Relaxed structures: amorphous Al53Hf29Si18 oxide

A learned potential made each cell by melting and quenching, and DFT then relaxed it at 0 K.

A cell of the glass, with its volume free (Al20Hf11O66Si7), relaxed in r2SCAN+rVV10:
104
Lattice="10.6036 0 0 0 10.6036 0 0 0 10.6036" pbc="T T T"
Hf 0.982 1.017 0.138
O 9.641 1.552 0.062
O 6.282 4.543 0.238
Si 0.58 4.823 0.221
Al 9.579 8.01 0.194
O 8.413 9.468 0.162
Al 4.151 10.461 0.338
O 1.165 3.332 0.38
Hf 2.599 7.699 0.5
O 5.736 9.593 0.503
O 4.083 3.23 0.57
O 7.222 1.66 0.692
O 6.938 7.508 0.738
O 9.704 5.138 0.779
O 1.646 5.773 0.98
Hf 5.622 6.062 1.276
Hf 8.714 0.465 1.554
Hf 5.569 2.591 1.617
O 4.835 0.795 1.729
O 2.166 1.224 1.666
O 10.595 10.301 1.658
O 9.24 7.588 1.929
O 3.749 9.185 1.854
O 3.712 6.498 2.049
O 1.566 7.945 2.321
Al 9.236 5.719 2.395
Al 5.505 9.849 2.398
Al 7.544 7.903 2.598
O 7.332 9.973 2.647
O 7.424 5.965 2.733
O 5.352 4.535 2.883
O 5.697 8.027 2.937
Al 0.666 9.292 2.931
Al 3.944 7.925 3.046
O 8.856 3.937 3.07
Hf 1.79 6.052 3.105
O 4.043 2.498 3.395
O 8.887 1.188 3.492
O 10.574 5.767 3.517
Hf 2.299 1.464 3.601
O 6.653 2.364 3.59
O 1.929 10.113 3.931
Si 4.219 3.969 3.993
Hf 7.154 4.292 4.03
O 2.774 4.606 4.036
Al 7.172 0.656 4.122
Al 9.611 2.696 4.128
O 0.7 2.38 4.226
O 5.448 10.531 4.211
O 3.041 7.298 4.417
O 7.956 8.072 4.35
O 10.448 8.929 4.435
O 5.059 4.151 5.387
Al 9.021 9.224 5.405
O 7.896 5.765 5.471
O 3.127 1.108 5.601
O 8.57 3.408 5.55
Si 7.285 7.317 5.634
O 7.812 10.55 5.64
O 5.722 7.156 5.712
Al 4.519 10.59 5.697
Hf 1.525 9.198 5.835
Al 4.018 7.357 5.898
O 3.729 9.068 6.041
Si 8.807 4.764 6.487
O 10.338 5.122 6.633
O 1.286 7.437 6.609
O 8.002 8.301 6.72
O 10.173 9.847 6.691
O 2.31 3.864 6.795
Al 4.174 4.239 6.995
O 3.567 6.066 7.008
O 5.673 0.382 7.087
Hf 2.119 1.858 7.242
O 0.113 1.739 7.365
Al 7.27 9.98 7.388
O 2 10.203 7.533
O 4.229 2.509 7.595
Hf 1.442 5.64 7.557
Si 10.043 0.362 7.88
O 7.991 5.032 7.86
O 8.447 0.581 8.3
Si 5.263 1.478 8.295
O 5.279 4.923 8.296
O 6.559 2.384 8.716
O 6.657 9.047 8.769
Al 3.981 6.15 8.857
O 2.565 7.47 8.939
Al 1.586 9.111 8.977
Al 6.691 4.184 9.084
O 2.788 4.83 9.149
O 0.252 5.166 9.231
O 0.196 10.345 9.198
O 2.182 1.907 9.262
O 4.621 0.759 9.522
Al 9.051 5.332 9.451
O 8.801 7.017 9.612
Al 8.129 1.977 9.727
O 8.386 3.696 9.694
Al 2.772 3.362 10.119
O 0.671 8.125 10.334
Si 6.921 8.832 10.322
O 2.569 9.809 10.344
O 4.514 6.866 10.357

A cell of the glass, with its volume free (Al20Hf11O64Si6), relaxed in r2SCAN+rVV10:
101
Lattice="10.5526 0 0 0 10.5526 0 0 0 10.5526" pbc="T T T"
O 5.386 1.998 0.151
O 0.579 4.896 0.343
Hf 1.161 7.934 0.391
Al 2.403 4.716 0.493
O 2.617 6.598 0.573
O 0.054 1.865 0.823
O 8.202 3.26 0.778
O 2.861 2.747 0.997
O 8.519 9.135 1.171
O 8.258 6.377 1.294
O 1.047 9.616 1.513
Al 4.667 9.091 1.582
Hf 1.944 0.933 1.712
Al 5.277 1.224 1.747
Si 9.288 2.476 1.695
O 3.874 0.179 1.888
Hf 9.919 5.518 1.906
O 5.23 7.346 1.869
O 6.274 10.266 1.934
O 3.448 4.883 1.952
O 8.592 1.095 2.165
Al 3.595 6.615 2.152
Al 6.768 6.575 2.237
Si 7.931 10.164 2.219
O 0.561 7.105 2.325
O 3.135 8.387 2.361
O 9.91 3.624 2.632
O 5.085 2.548 2.818
Al 3.505 3.356 2.762
O 2.02 2.46 3.153
O 6.71 5.159 3.316
Hf 1.511 8.597 3.503
O 7.291 7.543 3.597
O 1.656 0.044 3.801
O 8.152 9.925 3.835
O 3.378 6.492 3.964
O 9.46 5.786 4.111
O 7.241 2.18 4.194
O 3.966 3.988 4.448
Al 1.07 2.83 4.549
Hf 5.991 3.616 4.462
O 10.129 2.049 4.724
Al 7.767 6.157 4.67
O 1.28 4.672 4.759
Al 7.205 8.781 4.889
Hf 8.542 1.108 5.119
O 0.891 7.278 5.143
Al 3.994 7.682 5.064
Si 0.134 5.835 5.2
O 5.424 8.572 5.229
O 2.785 8.94 5.205
Al 3.011 5.191 5.298
Al 2.491 0.25 5.462
O 2.059 2.009 5.798
O 7.142 4.903 5.774
O 7.961 7.521 5.93
O 4.289 0.565 5.989
O 6.99 10.145 6.145
O 5.766 2.844 6.44
O 3.447 6.666 6.42
O 9.36 10.193 6.413
O 10.202 5.366 6.651
Al 5.308 9.613 6.772
O 2.958 4.368 6.919
O 1.467 10.173 6.855
O 8.313 2.025 7.003
Si 4.984 1.611 7.089
Al 2.361 2.791 7.325
Hf 2.08 8.057 7.272
Si 10.544 9.827 7.421
Hf 7.704 3.988 7.501
O 0.063 8.216 7.591
Al 7.724 7.602 7.655
O 3.77 9.263 7.719
O 6.027 8.236 7.877
Hf 7.911 0.168 8.014
O 5.811 0.533 8.025
O 3.802 2.082 8.116
O 8.251 6.053 8.247
Al 3.278 5.44 8.314
O 1.672 6.273 8.385
O 1.15 2.639 8.507
O 10.119 0.226 8.677
Hf 10.248 5.709 8.67
O 9.367 3.877 8.783
O 8.281 8.862 8.812
O 6.486 3.768 8.948
O 4.409 6.559 8.992
Si 5.388 7.743 9.349
O 1.93 8.805 9.322
Al 3.318 9.863 9.327
Hf 10.107 2.106 9.412
O 8.024 1.406 9.595
O 3.258 4.173 9.583
Al 3.671 2.387 9.973
O 2.81 0.757 10.133
Al 6.956 2.683 10.201
O 9.999 7.223 10.151
O 6.669 7.393 10.231
O 4.617 8.986 10.265
Al 8.335 7.894 10.49

A cell of the glass, with its volume free (Al20Hf11O66Si7), relaxed in r2SCAN+rVV10:
104
Lattice="10.6766 0 0 0 10.6766 0 0 0 10.6766" pbc="T T T"
O 5.93 8.856 0.017
Si 10.604 0.055 0.297
O 1.59 10.447 0.276
O 10.594 4.302 0.352
O 4.673 4.64 0.428
O 2.383 5.781 0.493
Al 4.068 2.981 0.608
Al 7.22 3.708 0.749
Al 2.572 9.008 0.87
Si 10.155 2.844 0.979
O 8.736 7.88 0.972
O 3.691 1.268 1.125
O 4.484 6.994 1.329
O 8.615 2.855 1.491
Hf 0.874 6.515 1.516
Si 5.278 8.396 1.451
O 6.99 0.409 1.579
O 7.229 5.221 1.68
O 4.077 9.514 1.685
O 5.962 3.039 1.877
O 2.911 3.672 1.886
Al 3.551 5.351 1.852
O 10.189 10.512 1.863
O 1.544 8.339 2.107
Hf 8.203 9.693 2.071
O 0.354 2.325 2.283
O 6.553 8.383 2.45
Hf 8.279 6.711 2.559
Al 3.75 0.529 2.737
O 10.085 5.926 2.782
Al 1.804 3.091 3.086
Al 6.181 4.602 3.054
O 2.195 5.996 3.091
Hf 6.928 1.645 3.159
Al 10.335 0.816 3.424
O 4.569 5.197 3.364
O 8.587 0.533 3.614
O 5.23 0.718 3.701
O 2.819 1.848 3.718
O 8.748 8.391 3.696
O 2.731 10.178 3.734
Al 1.853 8.659 3.882
O 6.983 6.047 4.046
O 6.811 3.464 4.246
O 1.063 4.008 4.362
O 0.416 10.042 4.433
Al 3.585 6.161 4.475
O 3.397 7.916 4.546
Al 0.839 5.759 4.565
O 0.642 7.554 4.607
O 0.269 1.763 4.777
Hf 2.025 0.75 5.249
Hf 9.796 8.756 5.345
Al 5.23 0.61 5.49
O 6.785 1.398 5.608
Si 6.595 6.257 5.598
O 10.146 5.219 5.689
O 2.369 5.762 5.694
O 5.003 6.452 5.786
O 5.62 9.624 5.918
Al 7.061 3.235 6.003
O 3.85 1.424 6.247
Hf 0.123 3.28 6.184
O 7.462 7.465 6.248
O 8.776 2.599 6.352
O 7.279 5.012 6.425
O 2.637 9.701 6.398
Hf 4.058 8.323 6.458
O 8.452 10.001 6.481
Al 8.119 1.015 6.787
O 9.96 7.604 6.917
O 0.962 0.993 7.045
Al 7.041 9.024 7.04
O 1.963 3.56 7.131
Hf 9.044 5.93 7.237
O 5.858 3.039 7.42
Al 2.457 5.344 7.39
Al 1.81 10.377 7.84
O 3.077 7.176 7.907
O 10.047 4.221 7.986
O 5.534 8.629 8.036
Hf 3.639 2.618 8.052
O 7.332 1.124 8.352
O 3.824 4.708 8.364
O 1.069 8.944 8.426
O 1.265 5.961 8.67
O 3.054 0.523 8.759
Si 6.499 2.435 8.846
O 7.83 8.427 8.821
Si 1.668 7.603 9.071
O 9.25 6.279 9.275
Al 10.547 5.047 9.427
Si 6.328 8.072 9.355
O 5.962 6.526 9.49
O 5.085 2.235 9.653
O 7.367 3.469 9.731
Hf 4.072 6.063 9.864
Al 9.35 8.019 9.916
O 2.705 2.76 9.952
O 2.926 8.045 10.12
O 9.673 9.785 10.129
Al 2.704 1.066 10.362
O 0.459 7.491 10.393
O 10.465 1.633 10.569

A cell of the glass, with its volume free (Al20Hf11O66Si7), relaxed in r2SCAN+rVV10:
104
Lattice="10.5833 0 0 0 10.5833 0 0 0 10.5833" pbc="T T T"
Al 1.109 2.456 0.003
O 1.821 6.903 0.347
O 0.474 3.914 0.603
O 2.75 2.532 0.674
O 5.528 3.029 1.007
Hf 8.824 7.784 1.049
O 5.717 9.583 0.967
Si 4.201 10.147 0.955
O 0.728 1.078 1.11
O 8.154 9.823 1.054
Al 9.567 4.44 1.193
O 2.96 9.184 1.231
Hf 9.31 0.934 1.379
O 4.22 6.859 1.425
Si 2.745 7.55 1.472
O 8.647 2.977 1.777
O 9.146 5.994 1.91
O 4.104 0.806 2.037
Al 2.277 1.367 2.092
Al 5.521 1.908 2.309
O 3.444 4.464 2.396
O 9.896 8.928 2.583
O 7.148 1.187 2.696
Al 5.416 7.119 2.68
O 7.231 7.735 2.698
O 6.29 5.444 2.81
O 2.028 7.618 2.93
Hf 6.752 9.768 3.032
O 4.983 8.81 3.178
O 0.836 4.989 3.255
O 1.752 0.19 3.382
O 9.812 1.158 3.409
O 1.85 2.577 3.391
Si 2.202 4.188 3.417
Al 7.735 6.166 3.609
O 5.287 2.691 3.846
Al 1.793 9.086 3.795
Hf 8.532 2.647 3.919
O 8.685 4.634 3.964
Hf 4.841 4.687 4.019
Si 9.532 8.753 4.139
Al 10.188 5.56 4.242
O 9.343 7.118 4.346
Al 0.788 1.433 4.416
O 4.837 6.737 4.394
O 5.473 0.089 4.539
O 8.162 9.534 4.591
O 2.927 4.558 4.844
Al 4.604 9.075 4.885
O 0.336 9.075 4.981
O 10.271 2.812 5.116
O 2.887 9.07 5.225
Al 5.421 1.669 5.356
O 7.273 6.379 5.435
O 7.25 2.486 5.514
O 5.342 4.698 5.995
O 10.178 5.452 6.031
O 1.363 0.9 6.074
Al 5.563 6.608 6.119
O 4.047 2.338 6.241
O 5.707 8.52 6.157
Al 8.708 6.505 6.45
Al 0.136 3.819 6.485
Hf 1.465 9.469 6.745
O 3.743 6.502 6.806
O 6.206 0.82 6.884
O 1.776 3.59 6.954
Hf 3.616 4.466 7.029
O 8.829 8.186 7.009
Si 7.39 1.955 7.08
Hf 7.166 9.565 7.129
O 8.676 0.994 7.242
Hf 2.626 1.779 7.567
O 3.212 10.336 7.627
O 9.75 3.362 7.899
O 0.924 7.949 7.945
O 5.908 6.731 8.031
O 8.357 5.694 8.059
O 0.065 10.264 8.086
O 7.104 2.993 8.236
Al 9.981 1.336 8.474
Al 4.186 6.847 8.467
Al 9.732 8.792 8.49
O 3.781 3.009 8.746
O 5.757 9.606 8.708
Si 9.501 4.729 8.786
Si 4.139 9.733 8.84
O 1.089 1.865 8.937
O 0.295 5.486 8.905
O 8.147 9.559 8.938
O 3.463 5.405 9.106
O 3.568 8.28 9.148
Al 6.943 6.034 9.264
Al 0.93 6.995 9.476
O 5.98 4.695 9.923
O 10.064 7.942 10.035
O 3.888 0.183 10.059
O 9.252 1.678 10.076
Hf 7.152 2.943 10.25
O 8.67 4.494 10.178
Al 6.924 9.95 10.199
O 6.71 1.086 10.328
O 7.363 7.26 10.434
Hf 4.026 4.025 10.543

A cell of the glass, with its volume free (Al20Hf11O66Si7), relaxed in r2SCAN+rVV10:
104
Lattice="10.8909 0 0 0 10.8909 0 0 0 10.8909" pbc="T T T"
Al 5.803 3.427 0.036
O 9.637 5.179 0.006
O 7.704 7.011 0.342
O 5.082 5.024 0.359
O 0.475 3.364 0.581
O 7.335 4.197 0.634
O 3.094 8.262 0.565
Si 6.653 8.299 0.635
O 9.203 9.932 0.588
Hf 3.594 6.359 0.665
Al 10.487 0.437 0.796
Al 4.177 1.503 0.847
O 0.753 9.888 0.828
Hf 9.162 3.445 0.943
Al 6.569 5.732 1.14
O 1.631 5.822 1.214
O 5.496 7.322 1.247
O 9.045 1.421 1.306
Hf 2.7 9.911 1.405
O 2.976 2.64 1.464
O 5.644 2.416 1.577
Si 1.442 2.76 1.759
O 6.994 9.332 1.878
Al 8.296 10.751 1.887
O 4.498 10.874 1.898
O 0.751 1.263 2
O 3.688 5.87 2.609
O 9.19 4.122 2.732
O 6.721 5.689 2.933
O 7.072 0.541 3.036
O 1.299 3.666 3.131
Al 5.739 10.14 3.069
Al 6.153 2.109 3.243
Hf 1.721 5.79 3.237
O 9.718 10.595 3.221
O 1.905 10.007 3.377
Al 0.533 0.241 3.475
O 4.635 8.791 3.601
O 0.018 6.755 3.725
Al 7.972 4.715 3.789
Hf 5.116 6.59 3.924
O 7.052 3.284 4.282
O 4.971 1.56 4.371
O 2.644 7.226 4.487
O 0.78 1.397 4.722
Al 1.388 3.133 4.869
Si 9.822 6.917 4.925
Hf 3.115 9.279 4.921
Hf 8.63 10.35 4.921
O 9.091 8.325 5.014
O 6.602 9.83 4.974
O 8.876 5.573 5.068
O 1.838 4.964 5.189
O 4.686 5.214 5.162
O 6.532 7.236 5.233
O 8.248 1.222 5.615
O 3.062 2.855 5.607
O 3.599 0.094 5.719
Si 4.214 1.615 5.875
Al 7.232 2.577 5.929
Si 6.163 8.594 5.942
O 10.883 3.282 5.95
Al 1.635 6.872 5.971
Al 3.397 4.589 6.097
O 1.58 8.687 6.181
O 10.208 10.501 6.175
O 10.762 6.567 6.3
Al 10.808 1.438 6.372
O 4.558 8.485 6.35
O 5.621 2.301 6.687
O 8.084 3.689 6.991
Hf 9.943 4.713 6.988
O 2.747 6.212 7.147
Al 0.682 9.877 7.074
O 1.307 0.632 7.268
O 6.602 8.894 7.542
O 9.892 1.923 7.745
O 3.695 1.593 7.752
O 4.011 4.308 7.841
Al 4.866 8.509 8.184
Al 4.879 2.761 8.4
O 0.349 4.667 8.463
Si 3.592 5.778 8.457
O 8.608 5.546 8.576
Al 7.842 3.961 8.728
O 3.842 9.755 8.676
Hf 2.621 0.297 8.823
O 4.686 6.897 8.838
O 0.997 9.513 8.755
O 8.186 0.185 8.875
Al 7.598 9.464 8.942
Si 9.31 1.34 9.083
O 6.221 3.688 9.138
O 8.9 8.329 9.2
O 8.677 2.718 9.76
O 2.704 5.577 9.799
Al 9.009 6.614 9.947
O 10.569 0.736 9.961
O 6.355 9.07 10.143
O 4.665 2.225 10.16
O 10.838 7.111 10.182
Hf 10.602 9.056 10.174
Hf 0.672 5.182 10.349
O 2.856 0.445 10.858

A cell of the glass, with its volume free (Al20Hf10O64Si7), relaxed in r2SCAN+rVV10:
101
Lattice="10.7297 0 0 0 10.7297 0 0 0 10.7297" pbc="T T T"
Al 7.751 2.815 0.234
O 7.131 10.336 0.229
O 0.14 7.389 0.397
O 3.454 6.88 0.777
O 0.946 1.425 0.888
Si 6.436 5.42 1.029
Al 2.767 1.509 1.294
O 7.643 4.333 1.29
O 4.953 4.73 1.297
O 9.597 0.215 1.63
Al 7.859 0.102 1.694
O 7.504 1.817 1.671
O 6.776 6.71 1.89
Si 0.265 7.396 1.978
Si 10.701 1.194 2.27
O 2.898 2.965 2.257
O 3.633 0.389 2.449
Si 3.281 7.105 2.411
O 1.807 7.741 2.491
O 10.419 6.043 2.643
O 10.104 8.616 2.563
O 9.941 2.543 2.763
O 4.554 8.051 2.899
Hf 8.093 3.145 3.1
O 6.953 10.216 3.117
O 1.072 0.73 3.326
Hf 4.198 3.921 3.257
O 3.375 5.832 3.434
O 6.011 3.071 3.469
Hf 4.907 9.924 3.599
Hf 6.536 7.154 3.798
Al 2.635 0.782 4.05
Si 9.647 8.581 4.106
O 8.458 7.404 4.215
O 3.997 2.016 4.573
O 6.122 5.466 4.574
Hf 10.113 5.725 4.586
O 9.212 10.018 4.578
O 8.746 4.222 4.709
O 3.285 9.966 4.749
O 7.786 1.761 4.755
O 1.163 5.09 4.795
Al 5.839 2.016 4.9
Al 7.636 10.653 4.91
O 0.075 7.824 4.957
O 5.971 8.612 5.052
O 5.826 0.277 5.288
Al 2.693 5.636 5.401
O 3.773 4.209 5.473
O 2.137 1.104 5.796
Al 3.151 2.635 6.132
O 4.075 6.569 6.126
O 6.011 2.993 6.372
Hf 8.508 3 6.445
Al 2.609 9.993 6.432
Hf 5.642 5.181 6.547
O 1.934 8.366 6.53
O 9.771 6.359 6.581
O 9.91 1.364 6.715
Al 0.448 7.445 6.732
O 7.827 10.103 6.775
O 1.657 3.196 6.902
Hf 6.026 9.126 7.029
Al 0.892 1.508 7.093
O 1.797 6.028 7.087
O 10.052 3.901 7.282
O 6.325 7.021 7.325
Al 3.221 7.485 7.345
O 4.057 9.211 7.308
O 7.606 4.674 7.366
O 1.393 10.572 7.621
Al 8.87 0.405 7.798
O 7.741 1.774 7.936
O 3.703 2.129 7.867
Al 1.024 4.556 7.854
Al 9.185 5.358 7.921
O 4.89 4.547 8.341
Hf 5.806 2.227 8.372
O 0.007 8.147 8.365
O 5.703 0.21 8.726
Al 0.716 9.656 8.941
O 1.127 1.958 8.983
O 0.017 5.416 9.012
Al 6.939 6.964 8.99
O 3.581 7.07 9.058
O 6.596 8.675 9.063
O 9.991 0.032 9.201
Si 2.684 2.484 9.162
O 8.594 6.571 9.181
O 2.49 4.124 9.353
Al 10.277 6.961 9.62
Hf 4.073 5.31 9.99
Si 5.968 9.897 9.985
O 6.299 2.95 10.057
O 1.924 9.31 10.097
Al 10.563 1.489 10.17
O 6.13 5.965 10.218
O 9.282 2.588 10.274
O 3.414 1.836 10.429
Al 3.293 8.338 10.368
O 4.663 9.338 10.713
